Relaxed point defects in AgInHg2Se4 (I-42m)

Each is one defect in a periodic cell, named by the atoms that it adds and removes. Nearby atoms may have rearranged, and its site needn't be the most stable one. Unless it was free, the lattice is the bulk crystal's, which may come from another functional.

Hg in place of one Ag atom (Ag15Hg33In16Se64, charge +1), relaxed in r2SCAN+rVV10:
128
Lattice="0 -12.2583 -12.0508 -12.2583 0 -12.0508 12.2583 0 -12.0508" pbc="T T T"
Se -1.528 -10.738 -31.56
Se -4.61 -10.743 -28.665
Se 1.525 -10.734 -28.663
Se -1.519 -7.653 -28.665
Hg -3.06 -12.256 -27.114
Hg -0.001 -9.199 -27.114
Hg 6.123 -9.2 -27.12
Hg 3.065 -6.142 -27.119
Se -1.542 -10.717 -25.555
Se 4.579 -10.713 -25.561
Se 1.542 -7.675 -25.559
Se -7.655 -10.714 -25.55
Se -4.593 -7.667 -25.547
Se -1.547 -4.605 -25.55
Ag -6.104 -12.256 -24.108
In -3.064 -9.195 -24.107
In 3.062 -9.194 -24.101
In 9.182 -9.181 -24.077
Ag -0.001 -6.152 -24.107
Ag -6.13 -6.128 -24.093
In 3.076 -3.075 -24.077
Se 7.649 -10.713 -22.653
Se 4.589 -7.667 -22.652
Se -10.69 -10.7 -22.582
Se -4.579 -10.715 -22.639
Se 1.543 -10.718 -22.645
Se -7.683 -7.684 -22.642
Se -1.544 -7.678 -22.641
Se -4.575 -4.576 -22.641
Se 1.544 -4.604 -22.649
Se -1.565 -1.554 -22.593
Hg 9.139 -12.199 -21.054
Hg -6.119 -9.194 -21.1
Hg 0.005 -9.199 -21.1
Hg 6.111 -9.179 -21.082
Hg -3.062 -6.138 -21.098
Hg 3.079 -6.145 -21.083
Hg 9.184 -6.117 -21.083
Hg 0.057 -3.104 -21.062
Hg 6.15 -3.083 -21.082
Hg 12.203 -9.155 -21.046
Hg 3.123 -0.066 -21.043
Se -7.649 -10.727 -19.528
Se -1.525 -10.732 -19.536
Se 4.605 -10.741 -19.535
Se -10.73 -7.653 -19.53
Se -4.607 -7.651 -19.535
Se 1.519 -7.651 -19.535
Se 7.65 -7.652 -19.532
Se -7.653 -4.609 -19.533
Se -1.527 -4.602 -19.537
Se 4.606 -4.606 -19.531
Se -4.609 -1.53 -19.532
Se 1.519 -1.522 -19.511
Ag -9.191 -9.194 -18.075
Ag -3.069 -9.195 -18.09
Ag 3.073 -9.186 -18.095
Ag 9.181 -9.186 -18.069
In -6.129 -6.131 -18.081
In 0.002 -6.126 -18.084
In 6.128 -6.13 -18.078
In 12.255 -6.131 -18.078
Ag -3.064 -3.067 -18.081
Ag 3.074 -3.073 -18.07
In -0.004 -0.001 -18.05
Se -4.603 -10.734 -16.616
Se 1.528 -10.746 -16.638
Se -7.648 -7.652 -16.617
Se -1.528 -7.651 -16.624
Se 4.607 -7.653 -16.617
Se -10.73 -4.61 -16.617
Se -4.605 -4.609 -16.621
Se 1.518 -4.608 -16.617
Se 7.651 -4.609 -16.617
Se -7.649 -1.533 -16.619
Se -1.527 -1.529 -16.61
Se 4.609 -1.518 -16.615
Hg 3.12 -12.208 -15.105
Hg 6.148 -9.18 -15.078
Hg 0.069 -9.144 -15.127
Hg 9.177 -6.15 -15.079
Hg -3.059 -6.12 -15.07
Hg 3.08 -6.113 -15.08
Hg -6.111 -3.066 -15.068
Hg 0.006 -3.063 -15.063
Hg 6.112 -3.083 -15.081
Hg 12.196 -3.119 -15.11
Hg 9.153 -0.065 -15.107
Hg 3.061 -0.006 -15.064
Se -1.566 -10.684 -13.565
Se -10.694 -1.569 -13.558
Se -4.578 -7.679 -13.514
Se 1.54 -7.654 -13.502
Se -7.681 -4.577 -13.514
Se -1.544 -4.583 -13.508
Se 4.59 -4.592 -13.498
Se -4.583 -1.544 -13.507
Se 1.54 -1.541 -13.504
Se 7.651 -1.542 -13.502
Hg 0.002 -12.246 -12.065
In 3.068 -9.186 -12.079
Ag -6.129 -6.129 -12.073
Ag -0.002 -6.109 -12.057
In 3.061 -3.066 -12.057
In 9.184 -3.069 -12.08
Ag 0 -0.001 -12.057
Ag 6.101 -0.002 -12.059
In -3.064 -3.065 -12.05
Se -1.541 -7.659 -10.595
Se -4.588 -4.594 -10.599
Se 1.544 -4.585 -10.591
Se -7.65 -1.546 -10.599
Se -1.541 -1.544 -10.594
Se 4.58 -1.547 -10.591
Hg 3.062 0.001 -9.05
Hg 3.065 -6.123 -9.047
Hg -0.001 -3.065 -9.05
Hg 6.119 -3.068 -9.048
Hg -3.056 -0.005 -9.048
Se -1.518 -4.609 -7.483
Se -4.606 -1.518 -7.483
Se 1.528 -1.53 -7.488
In 0.003 -0.003 -6.058
Ag -3.073 -3.076 -6.044
Ag 3.066 -3.07 -6.037
In -6.126 -0.003 -6.026
In 6.127 0.001 -6.028
Se -1.519 -1.524 -4.588

Ag in place of one Hg atom (Ag17Hg31In16Se64, charge -1), relaxed in r2SCAN+rVV10:
128
Lattice="0 -12.2583 -12.0508 -12.2583 0 -12.0508 12.2583 0 -12.0508" pbc="T T T"
Hg -3.024 -12.202 -33.095
Ag -0.006 -9.206 -33.134
Se -1.492 -10.703 -31.594
In -0.038 -12.249 -30.155
Ag -3.049 -9.206 -30.15
Se -4.607 -10.734 -28.671
Se 1.515 -10.742 -28.686
Se -1.518 -7.643 -28.678
Hg 3.047 -12.249 -27.133
Hg 0.003 -9.196 -27.146
Se -7.67 -10.706 -25.562
Se -1.544 -10.709 -25.562
Se 4.578 -10.715 -25.561
Se -4.588 -7.665 -25.557
Se 1.536 -7.671 -25.56
Se -1.55 -4.579 -25.558
Ag -6.14 -12.253 -24.102
Ag -12.243 -12.235 -24.089
Ag 6.131 -12.249 -24.108
In -9.209 -9.219 -24.079
In -3.07 -9.194 -24.106
In 3.064 -9.187 -24.106
Ag -0.004 -6.121 -24.11
Se -10.762 -10.662 -22.63
Se -4.592 -10.707 -22.636
Se 1.544 -10.713 -22.642
Se 7.679 -10.719 -22.648
Se -7.687 -7.659 -22.644
Se -1.547 -7.67 -22.643
Se 4.589 -7.675 -22.638
Se -4.589 -4.584 -22.645
Se 1.539 -4.576 -22.642
Se -1.555 -1.526 -22.641
Hg -9.252 -12.209 -21.168
Hg -6.166 -9.19 -21.095
Hg -0.001 -9.192 -21.094
Hg 6.162 -9.193 -21.093
Hg -3.071 -6.125 -21.09
Hg 3.068 -6.12 -21.099
Hg 0.004 -3.03 -21.092
Hg -9.242 -6.187 -21.029
Se -7.675 -10.742 -19.539
Se -1.527 -10.733 -19.531
Se 4.61 -10.727 -19.532
Se -10.785 -7.687 -19.546
Se -4.618 -7.65 -19.535
Se 1.52 -7.645 -19.534
Se 7.668 -7.637 -19.539
Se -7.656 -4.608 -19.54
Se -1.521 -4.598 -19.537
Se 4.605 -4.601 -19.53
Se -4.614 -1.514 -19.543
Se 1.528 -1.502 -19.534
In -0.001 -12.254 -18.076
In -6.143 -12.249 -18.093
Ag -9.21 -9.168 -18.102
Ag -3.072 -9.188 -18.078
Ag 3.065 -9.188 -18.077
In -12.228 -6.138 -18.101
In -6.138 -6.122 -18.08
In -0.006 -6.123 -18.078
In 6.137 -6.132 -18.091
Ag -3.07 -3.053 -18.089
Ag 3.057 -3.051 -18.091
Se -4.616 -10.739 -16.621
Se 1.515 -10.73 -16.611
Se -1.519 -7.65 -16.612
Se -7.654 -7.649 -16.619
Se 4.612 -7.642 -16.618
Se -10.74 -4.598 -16.612
Se -4.609 -4.603 -16.62
Se 1.525 -4.607 -16.62
Se 7.649 -4.607 -16.617
Se -7.654 -1.518 -16.617
Se -1.522 -1.529 -16.609
Se 4.606 -1.517 -16.618
Hg 3.065 -12.254 -15.062
Hg -3.059 -12.241 -15.059
Hg -6.129 -9.189 -15.071
Hg 6.131 -9.195 -15.072
Hg -9.198 -6.124 -15.075
Hg -3.068 -6.127 -15.066
Hg 3.055 -6.142 -15.059
Hg 9.206 -6.135 -15.079
Hg -6.129 -3.062 -15.068
Hg 0 -3.065 -15.067
Hg 6.128 -3.062 -15.072
Hg -3.066 -0.002 -15.074
Hg 0.002 -9.188 -15.037
Se -1.555 -10.707 -13.496
Se -4.597 -7.666 -13.511
Se 1.545 -7.665 -13.49
Se -7.676 -4.584 -13.507
Se -1.544 -4.584 -13.505
Se 4.582 -4.581 -13.51
Se -10.723 -1.535 -13.503
Se -4.592 -1.536 -13.503
Se 1.543 -1.543 -13.504
Se 7.669 -1.539 -13.509
Ag 6.117 -6.13 -12.054
In -9.194 -3.055 -12.055
In -3.072 -3.066 -12.052
Ag -0.003 0 -12.059
In -3.058 -9.155 -12.031
Ag -6.126 -6.119 -12.05
Ag -0.029 -6.137 -12.033
In 3.055 -3.071 -12.042
In 9.195 -3.053 -12.045
Se -1.497 -7.725 -10.577
Se -4.577 -4.587 -10.579
Se 1.551 -4.6 -10.584
Se -7.679 -1.543 -10.583
Se -1.542 -1.548 -10.59
Se 4.585 -1.54 -10.595
Hg -2.996 -6.176 -9.108
Hg -6.128 -3.065 -9.053
Hg -0.005 -3.094 -9.041
Hg 6.126 -3.064 -9.038
Hg -3.068 -0.005 -9.047
Hg 3.072 0.001 -9.038
Se -1.533 -4.617 -7.477
Se -4.611 -1.52 -7.48
Se 1.513 -1.52 -7.486
Ag -3.062 -3.068 -6.036
Ag 3.062 -3.065 -6.036
In 6.13 0 -6.029
Se -1.527 -1.516 -4.566
Hg 0.003 -3.061 -3.017
